Relaxed structures: P6/mmm YCu5(0001) on P63mc CdS(0001)A

3 cells of YCu5(0001) on 4 of CdS(0001)A, with [01-10] along [11-20]; the film is strained by −4.1% and −4.1% in the plane and +3.3% along its normal. The learned potential PET-MAD placed the film on the substrate, for up to three pairs of terminations. DFT then relaxed up to 6 Å on each side of the interface, with the rest of the substrate held and the rest of the film rigid, and the same atoms of each slab alone.

The interface (28 Cd, 45 Cu, 28 S and 9 Y atoms), relaxed in r2SCAN+rVV10:
110
Lattice="8.2985 0 0 -4.1492 7.1867 0 0 0 48" pbc="T T F"
S 2.058 1.144 6.89
S -0.062 4.819 6.893
S 4.183 4.824 6.894
Cd 0.375 2.621 7.875
Cd 3.745 2.622 7.871
Cd 2.059 5.546 7.87
Cd -2.087 5.992 7.852
S -0.014 2.397 10.365
S 4.146 2.396 10.363
S -2.083 5.993 10.416
S 2.067 5.999 10.361
Cd 2.066 1.191 11.198
Cd 6.214 1.201 11.197
Cd -0.017 4.802 11.197
Cd 4.15 4.799 11.197
S 2.075 1.198 13.739
S 6.224 1.198 13.739
S 0 4.791 13.739
S 4.149 4.791 13.739
Cd 0 2.396 14.578
Cd 4.149 2.396 14.578
Cd -2.075 5.989 14.578
Cd 2.075 5.989 14.578
S 0 2.396 17.119
S 4.149 2.396 17.119
S -2.075 5.989 17.119
S 2.075 5.989 17.119
Cd 2.075 1.198 17.959
Cd 6.224 1.198 17.959
Cd 0 4.791 17.959
Cd 4.149 4.791 17.959
S 2.075 1.198 20.5
S 6.224 1.198 20.5
S 0 4.791 20.5
S 4.149 4.791 20.5
Cd 0 2.396 21.339
Cd 4.149 2.396 21.339
Cd -2.075 5.989 21.339
Cd 2.075 5.989 21.339
S 0 2.396 23.88
S 4.149 2.396 23.88
S -2.075 5.989 23.88
S 2.075 5.989 23.88
Cd 2.134 1.168 24.616
Cd 6.161 1.167 24.618
Cd -0.002 4.826 24.723
Cd 4.146 4.791 24.903
Cd 0.014 1.929 26.982
S 2.448 1.321 27.09
S 5.875 1.334 27.093
S 0.011 4.53 27.28
S 4.146 5.306 27.447
Cd -1.723 6.271 28.378
Cd 1.736 6.284 28.384
Cd 4.172 2.931 28.532
S 0.007 1.083 29.44
Y -0.001 3.688 29.958
Y 4.159 5.749 30.398
Cu 2.751 3.361 30.937
Cu 5.55 3.366 30.942
Cu 1.459 1.146 31.032
Cu 6.851 1.099 31.039
Cu -1.476 5.764 30.96
Cu 1.484 5.787 30.96
Y 4.15 0.919 31.075
Cu 0.006 1.007 33.042
Cu 2.1 2.206 33.044
Cu 6.208 2.207 33.035
Cu 4.156 3.408 33.026
Cu -2.093 4.595 32.977
Cu 2.101 4.595 32.969
Cu 0.004 5.761 32.955
Cu -2.079 6.995 32.995
Cu 2.088 6.994 33.019
Y 4.152 5.792 34.946
Y 0.014 3.408 35.011
Cu 1.396 1.001 35.095
Y 4.159 1.023 35.073
Cu 6.918 1.006 35.097
Cu 2.759 3.412 35.088
Cu 5.563 3.418 35.093
Cu -1.367 5.799 35.065
Cu 1.379 5.806 35.068
Cu 0.008 1.009 37.148
Cu 2.08 2.209 37.15
Cu 6.232 2.208 37.148
Cu 4.157 3.404 37.148
Cu -2.069 4.605 37.15
Cu 2.083 4.604 37.148
Cu 0.008 5.8 37.148
Cu -2.066 6.999 37.148
Cu 2.08 7 37.15
Cu 1.392 1.012 39.181
Cu 6.929 1.013 39.18
Cu 2.78 3.409 39.18
Cu 5.541 3.408 39.181
Cu -1.369 5.804 39.18
Cu 1.392 5.804 39.181
Y 4.162 1.013 39.316
Y 0.012 3.408 39.316
Y 4.162 5.804 39.316
Cu 0.007 1.005 41.21
Cu 2.077 2.211 41.207
Cu 6.232 2.209 41.206
Cu 4.156 3.401 41.21
Cu -2.072 4.606 41.207
Cu 2.083 4.605 41.206
Cu 0.007 5.796 41.21
Cu -2.066 7 41.206
Cu 2.077 7.002 41.207

The strained slab of P6/mmm YCu5(0001) alone (45 Cu and 9 Y atoms), relaxed in r2SCAN+rVV10:
54
Lattice="8.2985 0 0 -4.1492 7.1867 0 0 0 24" pbc="T T F"
Cu 1.4 1.03 7.159
Cu 6.917 0.998 7.161
Cu 2.768 3.397 7.156
Cu 5.541 3.422 7.157
Cu -1.385 5.799 7.155
Cu 1.406 5.822 7.156
Y 4.157 1.014 7.299
Y 0.007 3.419 7.322
Y 4.159 5.804 7.291
Cu 0.008 1.014 9.225
Cu 2.083 2.213 9.234
Cu 6.229 2.211 9.224
Cu 4.157 3.412 9.231
Cu -2.065 4.608 9.221
Cu 2.082 4.608 9.222
Cu 0.009 5.81 9.222
Cu -2.067 7.004 9.231
Cu 2.085 7.003 9.238
Cu 1.389 1.014 11.294
Y 4.157 1.016 11.283
Cu 6.925 1.013 11.293
Y 0.006 3.411 11.305
Cu 2.773 3.413 11.293
Cu 5.541 3.414 11.289
Cu -1.376 5.805 11.288
Cu 1.392 5.806 11.292
Y 4.158 5.806 11.293
Cu 0.008 1.014 13.356
Cu 2.079 2.214 13.358
Cu 6.232 2.213 13.356
Cu 4.157 3.409 13.356
Cu -2.07 4.61 13.358
Cu 2.083 4.609 13.356
Cu 0.008 5.805 13.356
Cu -2.066 7.004 13.356
Cu 2.079 7.005 13.358
Cu 1.392 1.017 15.389
Cu 6.929 1.018 15.389
Cu 2.78 3.414 15.389
Cu 5.541 3.413 15.389
Cu -1.369 5.809 15.389
Cu 1.392 5.809 15.389
Y 4.161 1.018 15.525
Y 0.012 3.413 15.525
Y 4.161 5.809 15.525
Cu 0.006 1.01 17.419
Cu 2.077 2.216 17.416
Cu 6.232 2.214 17.415
Cu 4.156 3.405 17.419
Cu -2.073 4.611 17.416
Cu 2.083 4.61 17.415
Cu 0.006 5.801 17.419
Cu -2.067 7.005 17.415
Cu 2.077 7.007 17.416

The interface (28 Cd, 45 Cu, 28 S and 9 Y atoms), relaxed in r2SCAN+rVV10:
110
Lattice="8.2985 0 0 -4.1492 7.1867 0 0 0 48" pbc="T T F"
Cd -0.046 2.396 6.537
S 4.141 4.8 7.483
S 1.917 1.288 7.836
S 6.326 1.283 7.828
S -0.015 4.651 7.829
Cd 4.116 2.537 8.499
Cd 2.183 5.931 8.501
Cd -2.21 5.95 8.509
Cd -0.032 2.422 9.238
S 4.149 2.393 11.109
S -2.072 5.99 11.115
S 2.071 5.99 11.112
S 0.004 2.391 11.609
Cd 2.075 1.198 12.033
Cd 6.224 1.198 12.033
Cd 0 4.791 12.033
Cd 4.149 4.791 12.033
S 2.075 1.198 14.573
S 6.224 1.198 14.573
S 0 4.791 14.573
S 4.149 4.791 14.573
Cd 0 2.396 15.413
Cd 4.149 2.396 15.413
Cd -2.075 5.989 15.413
Cd 2.075 5.989 15.413
S 0 2.396 17.954
S 4.149 2.396 17.954
S -2.075 5.989 17.954
S 2.075 5.989 17.954
Cd 2.075 1.198 18.794
Cd 6.224 1.198 18.794
Cd 0 4.791 18.794
Cd 4.149 4.791 18.794
S 2.075 1.198 21.334
S 6.224 1.198 21.334
S 0 4.791 21.334
S 4.149 4.791 21.334
Cd 0 2.396 22.174
Cd 4.149 2.396 22.174
Cd -2.075 5.989 22.174
Cd 2.075 5.989 22.174
S 0.032 2.373 24.715
S 4.113 2.378 24.715
S -2.08 6.024 24.715
S 2.067 5.99 24.668
Cd 6.219 1.201 25.465
Cd -0.008 4.789 25.465
Cd 4.139 4.793 25.468
Cd 2.073 1.195 25.672
S 6.234 1.146 27.983
S 0.045 4.798 27.982
S 4.097 4.815 27.984
S 2.097 1.178 28.27
Cd -0.09 2.441 29.085
Cd 4.274 2.457 29.089
Cd -2.071 5.839 29.089
Y 2.065 5.988 29.348
Y 2.102 1.174 31.117
Cu 4.974 0.971 31.301
Cu 7.514 1.007 31.296
Cu 0.804 3.758 31.296
Cu 3.336 3.794 31.299
Cu -0.433 5.977 31.3
Cu 4.598 5.983 31.299
Y 6.219 3.59 31.546
Cu 0.023 2.375 33.323
Cu 4.134 2.372 33.285
Cu -2.069 6.003 33.284
Cu 6.228 1.202 33.381
Cu 2.081 3.576 33.36
Cu -0.008 4.774 33.381
Cu 4.179 4.767 33.395
Cu -4.138 7.179 33.36
Cu -0.007 7.183 33.377
Y 2.085 1.184 35.289
Cu -0.678 1.19 35.422
Cu 4.849 1.18 35.425
Y -2.068 3.582 35.39
Cu 0.698 3.574 35.422
Cu 3.462 3.578 35.419
Cu -3.449 5.981 35.419
Cu -0.679 5.979 35.425
Y 2.086 5.975 35.44
Cu 6.232 1.184 37.48
Cu 0.005 2.385 37.482
Cu 4.158 2.384 37.479
Cu 2.083 3.58 37.48
Cu 0.008 4.779 37.479
Cu 4.154 4.781 37.482
Cu -2.067 5.976 37.48
Cu -4.141 7.175 37.479
Cu 0.005 7.176 37.482
Cu -0.683 1.188 39.513
Cu 4.855 1.189 39.512
Cu 0.706 3.585 39.512
Cu 3.467 3.584 39.513
Cu -3.444 5.98 39.512
Cu -0.683 5.979 39.513
Y 2.087 1.189 39.648
Y -2.062 3.584 39.648
Y 2.087 5.98 39.648
Cu 6.231 1.181 41.542
Cu 0.002 2.386 41.539
Cu 4.158 2.385 41.538
Cu 2.081 3.576 41.542
Cu 0.008 4.78 41.538
Cu 4.152 4.782 41.539
Cu -2.068 5.972 41.542
Cu -4.141 7.176 41.538
Cu 0.002 7.177 41.539

The interface (28 Cd, 45 Cu, 28 S and 9 Y atoms), relaxed in r2SCAN+rVV10:
110
Lattice="8.2985 0 0 -4.1492 7.1867 0 0 0 48" pbc="T T F"
S 2.058 1.144 7.087
S -0.062 4.819 7.089
S 4.183 4.824 7.091
Cd -2.087 5.992 8.048
Cd 0.375 2.621 8.072
Cd 3.745 2.622 8.067
Cd 2.059 5.546 8.067
S -0.014 2.397 10.562
S 4.146 2.396 10.559
S -2.083 5.993 10.613
S 2.067 5.999 10.558
Cd 2.066 1.191 11.395
Cd 6.214 1.201 11.394
Cd -0.017 4.802 11.394
Cd 4.15 4.799 11.394
S 2.075 1.198 13.935
S 6.224 1.198 13.935
S 0 4.791 13.935
S 4.149 4.791 13.935
Cd 0 2.396 14.775
Cd 4.149 2.396 14.775
Cd -2.075 5.989 14.775
Cd 2.075 5.989 14.775
S 0 2.396 17.316
S 4.149 2.396 17.316
S -2.075 5.989 17.316
S 2.075 5.989 17.316
Cd 2.075 1.198 18.155
Cd 6.224 1.198 18.155
Cd 0 4.791 18.155
Cd 4.149 4.791 18.155
S 2.075 1.198 20.696
S 6.224 1.198 20.696
S 0 4.791 20.696
S 4.149 4.791 20.696
Cd 0 2.396 21.536
Cd 4.149 2.396 21.536
Cd -2.075 5.989 21.536
Cd 2.075 5.989 21.536
S 0 2.396 24.076
S 4.149 2.396 24.076
S -2.075 5.989 24.076
S 2.075 5.989 24.076
Cd 2.079 1.196 24.862
Cd 6.212 1.179 24.913
Cd 0.01 4.81 24.909
Cd 4.136 4.798 24.918
S 6.115 1.051 27.439
S 1.941 1.259 27.383
S 0.094 4.975 27.432
S 4.124 4.785 27.459
Cd -0.187 2.516 27.891
Cd 4.051 2.344 28.294
Cd -2.092 6.058 28.25
Cd 2.247 5.926 28.864
S -1.617 3.388 30.093
Cu 4.551 4.626 30.547
Cu 2.543 3.342 30.629
Cu -3.643 7.004 30.623
Cu 6.687 0.934 30.663
Cu 0.429 2.214 30.745
Cu 0.515 4.622 30.67
Cu 0.414 7.016 30.678
Cu 4.652 2.221 30.825
Cu -1.614 5.743 30.811
Y 2.541 0.999 32.447
Y 2.514 5.801 32.388
Cu -0.219 0.967 32.759
Cu 5.292 0.965 32.807
Y -1.601 3.387 32.803
Cu 1.185 3.398 32.763
Cu 3.907 3.459 32.77
Cu -3.055 5.772 32.764
Cu -0.211 5.818 32.803
Cu 6.684 1 34.81
Cu 0.476 2.188 34.796
Cu 4.596 2.205 34.799
Cu 2.53 3.404 34.801
Cu 0.458 4.593 34.809
Cu 4.589 4.607 34.825
Cu -1.627 5.802 34.797
Cu -3.697 6.99 34.798
Cu 0.454 6.992 34.84
Cu -0.236 1.003 36.868
Y 2.531 1.002 36.902
Cu 5.296 1.004 36.868
Y -1.618 3.398 36.902
Cu 1.146 3.399 36.868
Cu 3.913 3.398 36.868
Cu -3.003 5.795 36.868
Cu -0.236 5.794 36.868
Y 2.531 5.793 36.902
Cu 6.68 1.002 38.931
Cu 0.455 2.2 38.93
Cu 4.605 2.2 38.931
Cu 2.53 3.398 38.931
Cu 0.456 4.596 38.931
Cu 4.605 4.596 38.93
Cu -1.619 5.793 38.931
Cu -3.693 6.991 38.931
Cu 0.455 6.992 38.93
Cu -0.238 1.001 40.987
Y 2.528 1.002 40.982
Cu 5.295 1.002 40.986
Y -1.621 3.398 40.982
Cu 1.146 3.398 40.986
Cu 3.911 3.397 40.987
Cu -3.003 5.793 40.986
Cu -0.238 5.792 40.987
Y 2.528 5.793 40.982

The strained slab of P6/mmm YCu5(0001) alone (45 Cu and 9 Y atoms), relaxed in r2SCAN+rVV10:
54
Lattice="8.2985 0 0 -4.1492 7.1867 0 0 0 24" pbc="T T F"
Cu 6.668 1.009 6.863
Cu 0.443 2.208 6.874
Cu 4.594 2.208 6.863
Cu 2.518 3.404 6.863
Cu 0.444 4.603 6.863
Cu 4.593 4.603 6.874
Cu -1.631 5.8 6.863
Cu -3.705 6.999 6.863
Cu 0.443 6.999 6.874
Y 2.519 1.01 8.779
Y -1.631 3.405 8.779
Y 2.519 5.801 8.779
Cu -0.246 1.013 8.895
Cu 5.283 1.006 8.895
Cu 1.134 3.402 8.895
Cu 3.904 3.408 8.895
Cu -3.016 5.798 8.895
Cu -0.246 5.804 8.895
Cu 6.668 1.01 10.935
Cu 0.445 2.208 10.934
Cu 4.594 2.208 10.935
Cu 2.519 3.405 10.935
Cu 0.445 4.603 10.935
Cu 4.594 4.603 10.934
Cu -1.63 5.801 10.935
Cu -3.705 6.999 10.935
Cu 0.445 6.999 10.934
Cu -0.247 1.009 12.987
Y 2.521 1.008 13.021
Cu 5.285 1.01 12.988
Y -1.628 3.404 13.021
Cu 1.136 3.406 12.988
Cu 3.903 3.405 12.987
Cu -3.013 5.801 12.988
Cu -0.246 5.8 12.987
Y 2.521 5.8 13.021
Cu 0.445 2.207 15.05
Cu 4.595 4.602 15.05
Cu 0.445 6.998 15.05
Cu 6.67 1.009 15.051
Cu 4.595 2.207 15.051
Cu 2.52 3.404 15.051
Cu 0.446 4.602 15.051
Cu -1.629 5.8 15.051
Cu -3.704 6.998 15.051
Cu -0.248 1.007 17.107
Y 2.518 1.009 17.102
Cu 5.285 1.009 17.105
Y -1.632 3.404 17.102
Cu 1.136 3.404 17.105
Cu 3.901 3.403 17.107
Cu -3.013 5.8 17.105
Cu -0.248 5.798 17.107
Y 2.518 5.8 17.102
